Relaxed structures: Fm-3m Ag(100) on I41/amd CaCrO4(101)

8 cells of Ag(100) on 2 of CaCrO4(101), with [01-1] along [1-1-1]; the film is strained by +4.0% and −0.6% in the plane and −2.3% along its normal. The learned potential PET-MAD placed the film on the substrate, for up to three pairs of terminations. DFT then relaxed up to 6 Å on each side of the interface, with the rest of the substrate held and the rest of the film rigid, and the same atoms of each slab alone.

The interface (Ag48Ca16Cr16O64), relaxed in r2SCAN+rVV10:
144
Lattice="5.9858 0 0 -2.7164 11.5164 0 0 0 43.2" pbc="T T F"
Ca 0.833 0.633 6.944
O 5.141 2.215 6.92
O 3.517 4.336 6.914
Ca 2.468 6.392 6.944
O 0.79 7.973 6.92
O -0.834 10.094 6.914
O 0.614 5 7.436
O 2.249 10.758 7.436
O 2.549 1.915 7.583
O -1.802 7.673 7.583
Cr 3.867 2.924 7.651
Cr -0.484 8.682 7.651
Cr 0.825 5.148 9.03
Cr 2.46 10.907 9.03
O 0.512 0.386 9.165
O 2.146 6.144 9.165
O 4.126 3.127 9.263
O -0.225 8.885 9.263
O 1.078 3.697 9.748
O 2.713 9.456 9.748
O 3.856 0.032 9.757
O -0.495 5.791 9.757
Ca 2.226 1.683 10.138
Ca 3.861 7.441 10.138
Ca -0.826 3.901 11.314
Ca 0.809 9.659 11.314
O 0.291 1.861 11.745
O 3.505 5.53 11.745
O 1.926 7.62 11.745
O -0.846 11.288 11.745
O 3.284 2.482 12.069
O -1.067 8.24 12.069
O 0.871 5.181 12.413
O 2.505 10.939 12.413
Cr 0.553 0.418 12.508
Cr 2.188 6.176 12.508
Cr 3.546 2.679 13.69
Cr -0.805 8.438 13.69
O 4.863 3.675 13.784
O 0.512 9.433 13.784
O 0.815 0.616 14.128
O 2.45 6.374 14.128
O 3.808 1.236 14.452
O 2.229 3.325 14.452
O -0.543 6.994 14.452
O -2.122 9.084 14.452
Ca 0.553 4.941 14.871
Ca 2.188 10.699 14.871
Ca 1.911 1.444 16.053
Ca 3.546 7.202 16.053
O 0.235 3.06 16.472
O 4.642 5.149 16.472
O 1.87 8.818 16.472
O 0.291 10.907 16.472
O 0.015 0.011 16.796
O 1.649 5.769 16.796
O 3.587 2.711 17.14
O -0.764 8.469 17.14
Cr 4.904 3.706 17.235
Cr 0.553 9.464 17.235
Cr 0.277 0.209 18.417
Cr 1.911 5.967 18.417
O 1.593 1.204 18.512
O 3.228 6.962 18.512
O -0.82 3.904 18.855
O 0.815 9.662 18.855
O 4.945 0.855 19.18
O 2.173 4.524 19.18
O 0.594 6.613 19.18
O -2.178 10.282 19.18
Ca 3.3 2.494 19.611
Ca -1.072 8.236 19.582
Ca 0.24 4.711 20.711
Ca 1.89 10.47 20.745
O 3.009 8.428 21.146
O 3.018 0.651 21.233
O 1.433 2.749 21.221
O -1.359 6.357 21.229
O -0.075 9.041 21.629
O 0.363 0.29 21.716
O 4.398 3.325 21.735
O 1.957 5.979 21.724
Cr 1.672 1.286 21.926
Cr 3.268 6.993 21.895
Cr 0.241 9.217 23.224
O 1.632 10.114 23.271
Cr 4.485 3.424 23.374
O 1.821 1.417 23.544
O 3.405 7.171 23.505
O -0.235 4.432 23.748
Ca 1.542 5.768 23.924
Ca 3.264 11.489 23.921
O 0.444 7.774 24.014
O -0.96 10.019 24.03
O 4.785 1.956 24.088
O 3.119 4.067 24.057
Ag 2.359 1.619 26.209
Ag -0.366 4.503 26.331
Ag -0.355 7.379 26.281
Ag -0.391 10.272 26.331
Ag 5.352 1.647 26.42
Ag 2.666 4.462 26.413
Ag 2.699 7.405 26.399
Ag 2.581 10.231 26.558
Ag 0.909 0.212 28.314
Ag 3.802 0.214 28.325
Ag 1.027 3.055 28.307
Ag 1.121 5.936 28.28
Ag 4.15 5.939 28.317
Ag 4 3.061 28.386
Ag -1.808 8.807 28.357
Ag 1.077 8.789 28.356
Ag 5.45 1.61 30.342
Ag -0.431 4.494 30.342
Ag 2.542 4.519 30.34
Ag 2.612 7.378 30.331
Ag 2.648 10.26 30.319
Ag 2.441 1.635 30.366
Ag -0.373 7.36 30.359
Ag -0.346 10.268 30.354
Ag 0.931 0.182 32.349
Ag 3.924 0.182 32.349
Ag 1 3.061 32.349
Ag 3.993 3.061 32.349
Ag 1.069 5.94 32.349
Ag 4.062 5.94 32.349
Ag -1.854 8.819 32.349
Ag 1.138 8.819 32.349
Ag 2.459 1.619 34.351
Ag 5.452 1.619 34.351
Ag -0.465 4.498 34.351
Ag 2.528 4.498 34.351
Ag -0.396 7.377 34.351
Ag 2.597 7.377 34.351
Ag -0.326 10.256 34.351
Ag 2.667 10.256 34.351
Ag 0.927 0.181 36.307
Ag 3.92 0.181 36.307
Ag 0.996 3.06 36.307
Ag 3.989 3.06 36.307
Ag 1.065 5.939 36.307
Ag 4.058 5.939 36.307
Ag -1.859 8.818 36.307
Ag 1.134 8.818 36.307

The strained slab of Fm-3m Ag(100) alone (Ag48), relaxed in r2SCAN+rVV10:
48
Lattice="5.9858 0 0 -2.7164 11.5164 0 0 0 23.04" pbc="T T F"
Ag 2.456 1.622 6.567
Ag 5.449 1.622 6.567
Ag -0.468 4.501 6.567
Ag 2.525 4.501 6.567
Ag -0.398 7.38 6.567
Ag 2.595 7.38 6.567
Ag -0.329 10.259 6.567
Ag 2.664 10.259 6.567
Ag 0.927 0.181 8.523
Ag 3.92 0.181 8.523
Ag 0.996 3.06 8.523
Ag 3.989 3.06 8.523
Ag 1.065 5.939 8.523
Ag 4.058 5.939 8.523
Ag -1.859 8.818 8.523
Ag 1.134 8.818 8.523
Ag 2.458 1.62 10.525
Ag 5.451 1.62 10.525
Ag -0.465 4.5 10.525
Ag 2.527 4.5 10.525
Ag -0.396 7.379 10.525
Ag 2.597 7.379 10.525
Ag -0.327 10.258 10.525
Ag 2.666 10.258 10.525
Ag 0.929 0.182 12.515
Ag 3.922 0.182 12.515
Ag 0.998 3.061 12.515
Ag 3.991 3.061 12.515
Ag 1.067 5.94 12.515
Ag 4.06 5.94 12.515
Ag -1.857 8.819 12.515
Ag 1.136 8.819 12.515
Ag 2.457 1.618 14.518
Ag 5.45 1.618 14.518
Ag -0.467 4.497 14.518
Ag 2.526 4.497 14.518
Ag -0.398 7.376 14.518
Ag 2.595 7.376 14.518
Ag -0.329 10.255 14.518
Ag 2.664 10.255 14.518
Ag 0.924 0.18 16.473
Ag 3.917 0.18 16.473
Ag 0.993 3.059 16.473
Ag 3.986 3.059 16.473
Ag 1.063 5.939 16.473
Ag 4.056 5.939 16.473
Ag -1.861 8.818 16.473
Ag 1.132 8.818 16.473

The interface (Ag48Ca16Cr16O64), relaxed in r2SCAN+rVV10:
144
Lattice="5.9858 0 0 -2.7164 11.5164 0 0 0 46.08" pbc="T T F"
O 0.508 4.912 6.928
O 2.143 10.671 6.928
Cr 0.782 5.115 8.461
Cr 2.417 10.874 8.461
O 0.438 0.337 8.654
O 2.073 6.095 8.654
O 3.777 -0.001 9.23
O 1.036 3.635 9.228
O -0.574 5.757 9.23
O 2.671 9.393 9.228
Ca 2.052 1.549 9.635
Ca 3.687 7.307 9.635
Ca -0.735 3.968 10.855
Ca 0.899 9.726 10.855
O 0.259 1.831 11.256
O 3.468 5.504 11.258
O 1.893 7.589 11.256
O -0.883 11.262 11.258
O 3.294 2.49 11.523
O -1.057 8.248 11.523
O 0.862 5.171 11.937
O 2.496 10.93 11.937
Cr 0.533 0.401 12
Cr 2.167 6.16 12
Cr 3.53 2.668 13.147
Cr -0.821 8.426 13.147
O 4.832 3.653 13.264
O 0.481 9.411 13.264
O 0.815 0.616 13.591
O 2.45 6.374 13.591
O 3.808 1.236 13.915
O 2.229 3.325 13.915
O -0.543 6.994 13.915
O -2.122 9.084 13.915
Ca 0.553 4.941 14.334
Ca 2.188 10.699 14.334
Ca 1.911 1.444 15.516
Ca 3.546 7.202 15.516
O 0.235 3.06 15.935
O 4.642 5.149 15.935
O 1.87 8.818 15.935
O 0.291 10.907 15.935
O 0.015 0.011 16.259
O 1.649 5.769 16.259
O 3.587 2.711 16.602
O -0.764 8.469 16.602
Cr 4.904 3.706 16.697
Cr 0.553 9.464 16.697
Cr 0.277 0.209 17.879
Cr 1.911 5.967 17.879
O 1.593 1.204 17.974
O 3.228 6.962 17.974
O -0.82 3.904 18.318
O 0.815 9.662 18.318
O 4.945 0.855 18.642
O 2.173 4.524 18.642
O 0.594 6.613 18.642
O -2.178 10.282 18.642
Ca 3.269 2.47 19.061
Ca -1.082 8.229 19.061
Ca 0.276 4.732 20.243
Ca 1.911 10.49 20.243
O 2.952 0.589 20.662
O 1.373 2.679 20.662
O -1.399 6.347 20.662
O 3.007 8.437 20.662
O 4.366 3.299 20.986
O 0.015 9.057 20.986
O 0.344 0.261 21.31
O 1.974 6.014 21.308
Cr 1.651 1.248 21.427
Cr 3.281 7.002 21.422
Cr 4.644 3.512 22.576
O -0.032 4.501 22.647
Cr 0.294 9.269 22.573
O 1.597 10.265 22.634
O 1.874 1.417 23.07
O 3.504 7.162 23.066
O -1.011 9.918 23.346
O 4.918 2.083 23.355
O 3.341 4.158 23.36
O 0.565 7.839 23.353
Ca 3.214 11.473 23.638
Ca 1.577 5.716 23.657
Ca 3.129 2.359 24.882
Ca -1.246 8.099 24.855
O 2.916 9.561 25.242
O 4.119 0.236 25.337
O 1.372 3.893 25.403
O -0.26 5.993 25.366
O 4.722 3.544 26.114
Cr 0.031 4.55 26.144
O 0.297 9.345 26.061
Cr 1.649 10.268 26.054
O 2.124 10.504 27.609
O 0.375 4.855 27.738
Ag 1.621 3.211 29.205
Ag 4.542 3.278 29.171
Ag 1.786 6.134 29.195
Ag -1.303 6.161 29.197
Ag 1.764 8.928 29.244
Ag -1.201 9.011 29.213
Ag 1.539 0.376 29.253
Ag 4.508 0.486 29.262
Ag 0.066 1.841 31.179
Ag 3.063 1.834 31.192
Ag 0.159 4.693 31.196
Ag 3.159 4.694 31.181
Ag 0.251 7.553 31.172
Ag 3.245 7.563 31.174
Ag 0.301 10.445 31.187
Ag 3.289 10.452 31.19
Ag 1.548 0.377 33.195
Ag 4.537 0.376 33.181
Ag 1.618 3.253 33.192
Ag 4.606 3.259 33.203
Ag -1.296 6.138 33.191
Ag 1.699 6.129 33.194
Ag -1.229 9.007 33.192
Ag 1.769 9.01 33.182
Ag 0.091 1.815 35.195
Ag 3.084 1.815 35.195
Ag 0.16 4.694 35.195
Ag 3.153 4.694 35.195
Ag 0.229 7.573 35.195
Ag 3.222 7.573 35.195
Ag 0.298 10.452 35.195
Ag 3.291 10.452 35.195
Ag 1.55 0.372 37.198
Ag 4.543 0.372 37.198
Ag 1.619 3.251 37.198
Ag 4.612 3.251 37.198
Ag -1.305 6.13 37.198
Ag 1.688 6.13 37.198
Ag -1.236 9.009 37.198
Ag 1.757 9.009 37.198
Ag 0.087 1.813 39.153
Ag 3.079 1.813 39.153
Ag 0.156 4.692 39.153
Ag 3.149 4.692 39.153
Ag 0.225 7.572 39.153
Ag 3.218 7.572 39.153
Ag 0.294 10.451 39.153
Ag 3.287 10.451 39.153
